Relaxed structures: I-42d ZnSnP2(110) on Pm-3m SrTiO3(110)

1 cell of ZnSnP2(110) on 2 of SrTiO3(110), with [1-1-1] along [1-11]; the film is strained by −2.0% and −2.2% in the plane and +1.4% along its normal. The learned potential PET-MAD placed the film on the substrate, for up to three pairs of terminations. DFT then relaxed up to 6 Å on each side of the interface, with the rest of the substrate held and the rest of the film rigid, and the same atoms of each slab alone.

The slab of Pm-3m SrTiO3(110) alone (42 O, 14 Sr and 14 Ti atoms), relaxed in r2SCAN+rVV10:
70
Lattice="3.902 5.5182 0 -3.902 5.5182 0 0 0 32" pbc="T T F"
O -1.948 4.438 6.672
O 1.954 4.438 6.672
O 0.002 2.602 7.577
O 0.002 8.12 7.577
Ti -1.95 3.034 7.7
Ti 1.952 3.034 7.7
Sr 0.001 0.075 7.754
Sr 0.002 5.593 7.754
O -1.95 6.721 8.991
O 1.952 6.721 8.991
O -1.952 3.964 9.251
O 1.951 3.964 9.251
Sr 0.001 2.793 10.524
O 0 5.502 10.486
Ti -1.949 5.583 10.478
Ti 1.953 5.583 10.478
Sr 0.001 8.312 10.524
O 0 11.02 10.486
O -1.951 4.139 11.87
O 1.951 4.139 11.87
O -1.951 6.898 11.87
O 1.951 6.898 11.87
Sr 0 0 13.25
Ti -1.951 2.759 13.25
O 0 2.759 13.25
Ti 1.951 2.759 13.25
Sr 0 5.518 13.25
O 0 8.277 13.25
O -1.951 4.139 14.63
O 1.951 4.139 14.63
O -1.951 6.898 14.63
O 1.951 6.898 14.63
O 0 0 16.009
Sr 0 2.759 16.009
Ti -1.951 5.518 16.009
O 0 5.518 16.009
Ti 1.951 5.518 16.009
Sr 0 8.277 16.009
O -1.951 4.139 17.389
O 1.951 4.139 17.389
O -1.951 6.898 17.389
O 1.951 6.898 17.389
Sr 0 0 18.768
Ti -1.951 2.759 18.768
O 0 2.759 18.768
Ti 1.951 2.759 18.768
Sr 0 5.518 18.768
O 0 8.277 18.768
O -1.95 4.151 20.089
O 1.952 4.152 20.089
O -1.95 6.915 20.209
O 1.952 6.915 20.209
Sr -0.002 2.757 21.486
O 0.001 5.463 21.534
Ti -1.956 5.553 21.543
Ti 1.945 5.553 21.543
Sr -0.002 8.276 21.486
O 0.001 10.981 21.534
O -1.951 3.908 22.73
O 1.952 3.908 22.73
O -1.951 6.662 23.053
O 1.952 6.662 23.053
Sr -0.001 0.023 24.274
Ti -1.952 2.976 24.284
Ti 1.951 2.976 24.284
Sr -0.001 5.542 24.274
O 0 2.564 24.396
O 0 8.082 24.397
O -1.951 4.376 25.321
O 1.951 4.376 25.32
